Relaxed structures from a DFT study of Be on Ga's site at the Ga core of the 90° Shockley partial in GaAs (F-43m)

They can include metastable forms and reference structures, such as a clean host or a free molecule. Learned potentials proposed many of the starting structures, and made any amorphous part.

The defect in the dipole's cell (As288BeGa287, charge -1), relaxed in r2SCAN:
576
Lattice="19.6274 -19.6999 0.0151 21.968 19.6999 -0.0305 0 0 16.0337" pbc="T T T"
As 20.443 -16.83 0.015
Ga 22.728 -16.001 0.015
As 15.675 -13.54 0.024
As 22.625 -13.547 0.007
Ga 17.992 -12.715 0.022
As 10.983 -10.264 0.028
As 17.964 -10.253 0.017
Ga 13.311 -9.418 0.008
Ga 20.282 -9.436 0.012
As 20.316 -6.977 0.012
Ga 22.634 -6.155 0.004
Ga 29.465 -6.246 0.009
Ga 8.608 -6.12 0.019
Ga 15.696 -6.135 0.008
As 8.53 -3.655 0.016
As 15.819 -3.677 0.002
As 22.752 -3.696 0.001
As 36.188 -3.73 0.028
Ga 3.827 -2.874 0.016
Ga 18.18 -2.864 0.007
As 3.527 -0.413 0.036
As 18.509 -0.418 0.001
As 38.165 -0.427 0
Ga 1.158 0.415 0.002
Ga 8.031 0.459 0.043
As 35.433 2.81 0.022
As 7.666 2.908 -0.007
As 21.141 2.87 -0.001
As 14.374 3.013 0.013
Ga 23.479 3.7 -0.008
Ga 37.735 3.694 0.009
Ga 16.653 3.766 0.015
As 30.606 6.092 0.022
As 16.719 6.199 0.012
As 23.588 6.158 -0.003
Ga 32.946 6.939 0.015
Ga 12.152 7.008 -0.011
Ga 19.012 7.006 0.001
Ga 25.922 6.966 -0.001
As 12.139 9.431 -0.012
As 25.954 9.432 -0.002
As 19.027 9.452 0.003
Ga 14.435 10.235 0.023
Ga 21.326 10.272 -0.005
Ga 28.281 10.253 0.009
As 21.285 12.725 -0.006
As 28.258 12.723 -0.004
Ga 16.666 13.528 0.006
Ga 23.589 13.544 -0.01
As 23.488 16.001 -0.018
Ga 18.824 16.82 -0.003
Ga 31.741 -2.999 0.107
Ga 35.799 0.331 0.083
Ga 30.601 3.6 0.063
As 14.396 12.668 0.054
Ga 13.897 0.633 0.319
As 32.206 -0.683 0.424
Ga 11.666 0.616 1.375
As 12.243 -3.566 1.866
As 28.739 -0.483 1.944
Ga 24.316 0.416 1.935
As 10.986 2.942 1.926
As 16.984 -16.825 2.028
Ga 19.281 -15.992 2.023
As 19.172 -13.537 2.019
As 26.055 -13.5 1.99
Ga 14.468 -12.752 2.031
Ga 21.473 -12.718 2.012
As 14.465 -10.263 2.019
As 21.436 -10.263 2.012
As 28.313 -10.251 1.989
Ga 30.623 -9.486 2.003
Ga 9.82 -9.399 2.033
Ga 16.796 -9.432 2.023
Ga 23.736 -9.437 2.007
As 30.611 -7.067 1.998
As 16.833 -6.961 2.028
As 23.758 -6.987 2.008
As 9.833 -6.903 2.02
Ga 26.063 -6.179 1.998
Ga 12.179 -6.05 1.954
Ga 19.17 -6.15 2.019
As 5.04 -3.671 2.028
As 19.294 -3.689 2.024
As 26.147 -3.727 1.997
Ga 21.634 -2.859 2.005
Ga 28.452 -2.936 1.989
Ga 14.685 -2.809 1.994
Ga 35.092 -2.828 2.04
As 21.951 -0.411 1.991
Ga 4.693 0.428 2.043
Ga 17.506 0.417 2.046
Ga 39.31 0.417 1.981
As 4.252 2.871 1.999
As 17.725 2.874 2.015
As 24.638 2.864 1.986
Ga 34.181 3.533 2.041
Ga 20.028 3.704 2.009
Ga 27.021 3.651 1.988
Ga 6.498 3.764 1.97
Ga 13.228 3.836 1.988
As 27.094 6.127 1.996
As 34.108 6.052 2.012
As 20.134 6.16 2.004
As 13.282 6.252 2.01
Ga 29.446 6.928 2.034
Ga 8.713 7.023 1.954
Ga 15.585 7.005 2.014
Ga 22.444 6.988 2.002
As 15.586 9.438 2.02
As 22.477 9.447 2.001
As 29.467 9.422 2.012
Ga 17.874 10.266 2.006
Ga 24.793 10.269 2
As 17.829 12.711 2.003
As 24.768 12.731 1.997
Ga 20.117 13.537 1.998
Ga 27.086 13.564 2.002
As 20.01 15.984 1.988
Ga 22.29 16.816 1.982
As 22.011 19.276 1.965
Ga 32.886 -6.222 2.087
As 32.854 -3.8 2.131
Ga 7.359 -2.793 2.053
As 15.222 -0.402 2.089
As 34.636 -0.443 2.069
As 7.085 -0.331 2.149
As 31.727 2.728 2.093
Ga 31.05 0.324 2.27
As 11.772 -0.368 3.672
Ga 11.192 -2.756 3.928
Ga 27.633 0.385 3.908
Ga 35.961 0.38 3.895
Ga 9.867 3.823 3.939
As 20.444 -16.826 4.026
Ga 22.729 -15.995 4.02
As 15.691 -13.533 4.029
As 22.623 -13.544 4.016
Ga 18.005 -12.71 4.023
Ga 24.91 -12.715 4.007
As 10.983 -10.27 4.031
As 17.973 -10.251 4.022
As 24.868 -10.272 4.009
Ga 27.163 -9.468 3.996
Ga 13.303 -9.39 4.015
Ga 20.289 -9.436 4.017
As 20.32 -6.979 4.019
As 27.16 -7.039 4.001
As 13.32 -6.898 3.995
Ga 29.469 -6.314 3.996
Ga 22.634 -6.154 4.012
Ga 15.676 -6.109 4.033
Ga 8.674 -6.012 4.026
As 29.47 -3.906 3.976
As 22.746 -3.7 4.01
As 36.241 -3.736 4.01
As 15.771 -3.642 4.047
As 8.703 -3.5 4.025
Ga 3.788 -2.881 4.015
Ga 25.063 -2.882 3.999
Ga 18.153 -2.847 4.029
As 3.47 -0.422 3.986
As 25.324 -0.43 3.984
As 38.291 -0.425 4.021
Ga 1.148 0.42 3.992
Ga 20.857 0.421 4.031
As 28.154 2.811 4.014
As 35.465 2.83 4.034
As 14.296 2.874 3.972
As 21.155 2.872 4.009
As 7.588 3.002 3.989
Ga 16.59 3.693 4.011
Ga 23.492 3.698 3.994
Ga 37.76 3.706 4.002
As 16.688 6.147 4.014
As 9.856 6.248 3.95
As 23.6 6.161 3.999
Ga 32.947 6.931 4.011
Ga 12.149 7.035 4.009
Ga 18.988 6.973 4.007
Ga 25.934 6.979 3.996
As 19.013 9.425 4.005
As 12.138 9.458 4.008
As 25.973 9.451 3.999
Ga 14.444 10.231 4.026
Ga 21.313 10.255 4.005
Ga 28.305 10.29 4.007
As 14.422 12.658 4.046
As 21.274 12.709 4.002
As 28.309 12.777 3.999
Ga 16.691 13.525 4.014
Ga 23.575 13.53 3.998
As 23.463 15.985 3.991
Ga 18.874 16.819 4.003
As 18.509 -0.404 4.096
Ga 14.066 0.4 4.075
Ga 30.595 3.569 4.089
As 30.606 6.071 4.057
Ga 31.697 -3.031 4.152
Ga 8.098 0.613 4.256
As 31.219 -0.63 4.636
Ga 10.319 0.612 5.341
As 28.903 -0.609 5.739
As 34.895 -0.45 5.925
As 10.952 2.934 5.913
As 16.983 -16.821 6.044
Ga 19.281 -15.99 6.036
As 19.171 -13.534 6.031
As 26.051 -13.497 6.023
Ga 14.509 -12.7 6.03
Ga 21.473 -12.716 6.023
As 21.436 -10.262 6.023
As 14.482 -10.227 6.02
As 28.315 -10.246 6.001
Ga 30.618 -9.462 6.024
Ga 9.818 -9.405 6.031
Ga 16.812 -9.42 6.026
Ga 23.737 -9.439 6.013
As 16.845 -6.959 6.025
As 23.758 -6.991 6.016
As 30.613 -7.037 6.023
As 9.828 -6.911 6.027
Ga 26.066 -6.196 6.009
Ga 12.171 -6.054 6.02
Ga 19.179 -6.149 6.024
As 26.139 -3.751 6.005
As 5 -3.71 6.011
As 19.299 -3.693 6.024
As 12.222 -3.565 6.023
Ga 28.444 -3.003 5.96
Ga 21.636 -2.865 6.016
Ga 35.106 -2.911 6.007
Ga 7.303 -2.825 5.999
As 6.75 -0.411 6.027
As 21.95 -0.417 6.034
Ga 4.475 0.418 6.029
Ga 24.272 0.432 6
Ga 39.367 0.43 6.007
As 4.237 2.879 6.013
As 17.696 2.867 6.021
As 24.618 2.876 6.007
Ga 13.244 3.723 5.981
Ga 20.016 3.691 6.01
Ga 26.985 3.688 5.988
Ga 34.267 3.681 6.032
Ga 6.495 3.766 6.005
As 34.161 6.149 6.02
As 13.267 6.17 5.995
As 20.124 6.15 6.011
As 27.081 6.151 6.007
Ga 8.712 7.022 5.964
Ga 15.563 6.975 6.015
Ga 22.439 6.973 6.004
Ga 29.431 6.952 6.031
As 15.577 9.415 6.026
As 22.47 9.432 6.007
As 29.46 9.435 6.016
Ga 17.872 10.238 6.01
Ga 24.786 10.248 6.004
As 17.839 12.681 6.006
As 24.752 12.708 6.001
Ga 20.122 13.526 6.012
Ga 27.066 13.533 5.995
As 20.023 15.977 6.008
Ga 22.301 16.817 6.004
As 22.061 19.282 6.001
Ga 32.911 -6.259 6.066
As 32.884 -3.831 6.11
Ga 14.632 -2.78 6.073
Ga 17.31 0.424 6.093
As 31.935 2.806 6.112
As 14.915 -0.33 6.233
Ga 32.63 0.416 6.336
As 10.201 -0.376 7.655
Ga 27.877 0.406 7.846
Ga 10.814 -2.77 7.931
As 25.476 -0.422 7.931
Ga 35.944 0.374 7.931
Ga 9.875 3.8 7.913
As 20.445 -16.823 8.045
Ga 22.727 -15.988 8.027
As 15.683 -13.531 8.039
As 22.63 -13.534 8.029
Ga 18.001 -12.71 8.036
Ga 24.911 -12.678 8.017
As 10.981 -10.256 8.041
As 17.968 -10.248 8.034
As 24.885 -10.237 8.02
Ga 13.308 -9.407 8.029
Ga 20.287 -9.433 8.028
Ga 27.191 -9.439 8.012
As 20.32 -6.974 8.03
As 27.207 -6.992 8.015
As 13.342 -6.926 8.014
Ga 22.638 -6.152 8.021
Ga 29.513 -6.193 8.022
Ga 8.595 -6.135 8.029
Ga 15.693 -6.133 8.033
As 36.234 -3.782 8.006
As 8.507 -3.674 8.015
As 15.81 -3.675 8.037
As 22.756 -3.694 8.018
As 29.568 -3.74 8.004
Ga 3.808 -2.892 8.03
Ga 18.17 -2.864 8.034
Ga 25.078 -2.864 7.998
As 38.259 -0.432 8.002
Ga 7.912 0.419 7.976
Ga 20.818 0.422 8.023
As 28.191 2.846 7.965
As 35.457 2.82 8.035
As 7.64 2.887 7.98
As 21.133 2.87 8.022
As 14.357 2.991 8.021
Ga 23.473 3.7 8.01
Ga 37.764 3.707 8.023
Ga 16.64 3.752 8.024
As 30.608 6.093 8.03
As 9.847 6.223 7.962
As 16.71 6.188 8.022
As 23.582 6.157 8.015
Ga 12.149 6.997 7.991
Ga 19.005 6.995 8.017
Ga 25.917 6.963 8.014
Ga 32.944 6.95 8.018
As 12.139 9.422 7.998
As 19.021 9.442 8.02
As 25.948 9.426 8.014
Ga 14.437 10.22 8.031
Ga 28.275 10.245 8.02
Ga 21.321 10.258 8.015
As 21.281 12.71 8.017
As 28.246 12.712 8.007
Ga 16.693 13.481 8.008
Ga 23.582 13.528 8.01
As 23.475 15.982 8.01
Ga 18.858 16.802 8.01
As 3.451 -0.436 8.062
As 18.483 -0.417 8.058
Ga 1.133 0.42 8.064
Ga 30.608 3.6 8.062
As 14.409 12.653 8.061
Ga 31.888 -3.012 8.173
Ga 13.863 0.612 8.327
As 32.453 -0.623 8.641
Ga 11.609 0.644 9.367
As 34.701 -0.607 9.797
As 12.209 -3.523 9.915
As 28.759 -0.47 9.913
Ga 24.314 0.42 9.948
As 10.991 2.973 9.893
Ga 19.287 -15.987 10.047
As 19.171 -13.533 10.039
As 26.056 -13.511 10.01
Ga 14.468 -12.749 10.043
Ga 21.473 -12.713 10.03
As 14.464 -10.262 10.035
As 21.439 -10.259 10.029
As 28.314 -10.273 10.014
Ga 30.62 -9.503 10.014
Ga 9.819 -9.4 10.047
Ga 16.796 -9.433 10.04
Ga 23.741 -9.433 10.025
As 30.606 -7.081 10.013
As 16.833 -6.963 10.047
As 23.767 -6.982 10.022
As 9.829 -6.906 10.031
Ga 19.17 -6.152 10.035
Ga 26.074 -6.172 10.012
Ga 12.166 -6.023 9.986
As 5.009 -3.707 10.045
As 19.293 -3.692 10.042
As 26.162 -3.718 10.002
Ga 35.107 -3.023 10.025
Ga 21.631 -2.86 10.019
Ga 28.47 -2.927 10.001
Ga 14.656 -2.806 10.023
As 6.933 -0.431 10.033
As 21.951 -0.412 10.011
Ga 4.564 0.424 10.043
Ga 39.278 0.423 10.031
As 4.25 2.876 10.019
As 17.702 2.872 10.036
As 24.636 2.866 10.001
Ga 34.157 3.559 10.027
Ga 20.013 3.699 10.03
Ga 27.019 3.652 10.002
Ga 6.505 3.753 9.955
Ga 13.237 3.849 9.992
As 27.092 6.126 10.01
As 34.102 6.067 10.018
As 20.123 6.155 10.025
As 13.279 6.259 10.019
Ga 29.442 6.933 10.041
Ga 8.721 6.994 9.98
Ga 15.585 7.001 10.027
Ga 22.436 6.979 10.021
As 15.586 9.431 10.035
As 22.469 9.436 10.022
As 29.464 9.423 10.024
Ga 17.874 10.256 10.028
Ga 24.785 10.252 10.019
As 17.829 12.701 10.031
As 24.754 12.712 10.019
Ga 20.116 13.527 10.022
Ga 27.07 13.532 10.017
As 20.004 15.978 10.021
Ga 22.284 16.812 10.012
As 21.978 19.272 10.021
As 16.988 -16.82 10.052
Ga 32.895 -6.302 10.107
Ga 7.335 -2.891 10.066
Ga 17.435 0.42 10.094
As 31.707 2.76 10.116
As 32.858 -3.881 10.199
As 15.119 -0.391 10.157
Ga 31.032 0.365 10.347
As 11.417 -0.225 11.806
Ga 27.659 0.377 11.916
As 20.447 -16.827 12.049
Ga 22.732 -15.991 12.04
As 15.673 -13.546 12.044
As 22.62 -13.544 12.035
Ga 17.993 -12.721 12.04
Ga 24.909 -12.723 12.026
As 10.981 -10.267 12.046
As 17.967 -10.261 12.038
As 24.867 -10.279 12.026
Ga 27.163 -9.48 12.015
Ga 13.3 -9.39 12.03
Ga 20.284 -9.442 12.033
As 20.32 -6.985 12.032
As 27.155 -7.049 12.017
As 13.319 -6.896 12.009
Ga 29.464 -6.33 12.015
Ga 22.634 -6.157 12.023
Ga 15.675 -6.108 12.05
Ga 8.667 -6.043 12.041
As 29.452 -3.92 11.99
As 22.748 -3.702 12.017
As 8.694 -3.536 12.034
Ga 3.787 -2.896 12.041
Ga 25.064 -2.879 12.003
Ga 18.147 -2.85 12.044
Ga 11.141 -2.676 11.97
As 3.456 -0.435 12.037
As 25.342 -0.427 11.984
As 38.073 -0.431 11.97
Ga 1.123 0.416 12.041
Ga 20.851 0.42 12.046
Ga 35.672 0.394 11.992
As 28.152 2.812 12.028
As 35.413 2.849 12.026
As 14.263 2.89 11.997
As 21.15 2.87 12.025
As 7.636 3.027 12.004
Ga 9.971 3.744 11.969
Ga 16.574 3.69 12.034
Ga 23.49 3.694 12.012
Ga 37.746 3.691 12.014
As 16.679 6.146 12.033
As 9.861 6.185 11.981
As 23.597 6.156 12.018
Ga 32.942 6.935 12.03
Ga 12.143 7.019 12.026
Ga 18.981 6.971 12.029
Ga 25.932 6.971 12.015
As 12.129 9.441 12.023
As 19.008 9.425 12.031
As 25.97 9.442 12.018
Ga 14.442 10.201 12.048
Ga 21.309 10.252 12.027
Ga 28.302 10.278 12.024
As 21.269 12.707 12.028
As 28.302 12.763 12.016
Ga 16.678 13.505 12.042
Ga 23.571 13.525 12.021
As 23.458 15.981 12.017
Ga 18.835 16.817 12.018
As 36.21 -3.747 12.072
As 15.765 -3.641 12.063
As 18.494 -0.405 12.111
Ga 13.877 0.433 12.107
Ga 7.617 0.641 12.05
Ga 30.575 3.607 12.113
As 30.595 6.095 12.07
As 14.417 12.623 12.079
Ga 31.674 -3.047 12.19
As 31.145 -0.645 12.607
As 28.87 -0.64 13.769
Be 10.916 0.685 13.777
Ga 19.266 -16.002 14.05
As 19.157 -13.545 14.048
As 26.059 -13.509 14.037
Ga 14.502 -12.708 14.05
Ga 21.462 -12.726 14.042
As 21.426 -10.271 14.039
As 28.312 -10.269 14.017
As 14.48 -10.236 14.032
Ga 30.612 -9.479 14.041
Ga 16.81 -9.426 14.041
Ga 23.727 -9.448 14.028
As 30.594 -7.059 14.043
As 16.848 -6.965 14.037
As 23.746 -7 14.029
As 9.829 -6.913 14.048
Ga 19.181 -6.153 14.036
Ga 26.051 -6.207 14.022
Ga 12.17 -6.052 14.029
As 26.108 -3.762 14.013
As 5.016 -3.704 14.034
As 19.305 -3.697 14.032
As 12.215 -3.562 14.021
Ga 28.41 -3.038 13.979
Ga 7.339 -2.874 14.009
Ga 21.643 -2.867 14.027
As 21.971 -0.42 14.035
As 34.715 -0.447 14.039
Ga 4.552 0.425 14.028
Ga 24.297 0.425 14.012
Ga 39.215 0.411 14.006
As 4.255 2.877 14.025
As 10.987 2.87 13.984
As 17.689 2.869 14.039
As 24.622 2.872 14.022
Ga 20.012 3.69 14.026
Ga 26.988 3.68 14.012
Ga 13.248 3.756 14.021
As 27.083 6.146 14.026
As 34.153 6.143 14.035
As 13.268 6.192 14.022
As 20.124 6.151 14.029
Ga 8.725 6.998 13.988
Ga 15.569 6.98 14.041
Ga 22.44 6.974 14.022
As 22.473 9.433 14.026
As 29.46 9.438 14.037
Ga 17.867 10.252 14.035
Ga 24.79 10.25 14.022
As 17.825 12.698 14.043
As 24.759 12.712 14.02
Ga 20.109 13.54 14.028
Ga 27.076 13.534 14.016
As 19.999 15.995 14.027
Ga 22.282 16.824 14.019
As 21.966 19.282 14.004
As 16.957 -16.827 14.055
Ga 9.82 -9.408 14.053
Ga 32.89 -6.278 14.086
As 32.834 -3.862 14.141
Ga 35.034 -2.899 14.063
Ga 14.62 -2.772 14.084
As 6.906 -0.417 14.078
Ga 17.281 0.428 14.095
As 31.89 2.837 14.116
Ga 34.23 3.673 14.068
Ga 6.512 3.755 14.058
Ga 29.429 6.956 14.058
As 15.578 9.418 14.054
As 14.866 -0.315 14.223
Ga 32.388 0.427 14.368
As 10.302 -0.355 15.65
Ga 10.841 -2.76 15.939
Ga 27.893 0.39 15.891
Ga 24.904 -12.693 16.033
As 24.868 -10.255 16.032
Ga 27.169 -9.46 16.02
As 27.167 -7.026 16.028
As 13.349 -6.94 16.014
As 29.478 -3.823 16.018
Ga 25.075 -2.869 16.022
As 25.485 -0.429 15.956
Ga 20.839 0.421 16.018
As 28.19 2.837 15.99
Ga 9.916 3.793 15.969
As 9.859 6.218 15.99
